Tetragonal HgGa2Po4 from first principles

The starting structure is a guess, made by putting other elements into another crystal's structure, with its cell estimated from like compounds, by learned potentials and a fit to DFT's volumes.

How was it computed?
We optimised the atoms and lattice with plane-wave r2SCAN in our DFT code, keeping the symmetry. We then ran the hybrid HISS+SOC (our DFT code) on the result. For comparison we relaxed it with PBEsol (our DFT code).

Computing times, on virtual CPUs of a shared AMD EPYC server
Method | k-points | One run
r2SCAN (our DFT code) | 5×5×5 | 83 s on 1 CPU
r2SCAN (VASP) | 5×5×5 | not given
PBEsol (our DFT code) | 5×5×5 | 62 s on 1 CPU
r2SCAN+SOC (our DFT code) | 5×5×5 | 2.7 min on 2 CPUs
HISS+SOC (our DFT code) | 3×3×3 | 3.6 min on 8 CPUs
One run is the wall time to compute the 7-atom cell from scratch, at fixed geometry with those k-points, plus any analysis of its bands, orbitals and charges, which differs between methods.

Spin-orbit coupling splits the 6p bands of Po by 2 eV or more, so the gaps, masses and densities of states of a method without it are rough. HISS is a doubly range-separated hybrid on PBE, with exact exchange only at middle range.

Where are the atoms?
The crystal is tetragonal (I-42m). Its primitive cell in JSON:
{"lattice_angstrom": [[-3.0891, 3.0891, 6.4625], [3.0891, -3.0891, 6.4625], [3.0891, 3.0891, -6.4625]], "species": ["Ga", "Ga", "Hg", "Po", "Po", "Po", "Po"], "fractional": [[0.25, 0.75, 0.5], [0.75, 0.25, 0.5], [0.0, 0.0, 0.0], [0.1621, 0.5953, 0.0], [0.4047, 0.4047, 0.5669], [0.5953, 0.1621, 0.0], [0.8379, 0.8379, 0.4331]]}

What does the calculation predict?
Property | r2SCAN | HISS+SOC | PBEsol
Band gap (eV) | 0.00 | 0.12 | 0.00
Formation energy (eV/atom) | −0.203 | n/a | −0.099
Volume per atom (Å³) | 35.24 | n/a | 33.78
Bulk modulus (GPa) | n/a | n/a | 33
Shear modulus (GPa) | n/a | n/a | 13

It has no band gap in r2SCAN.

What is known of its stability?
At 0 K, PBEsol finds no imaginary vibration at the zone centre.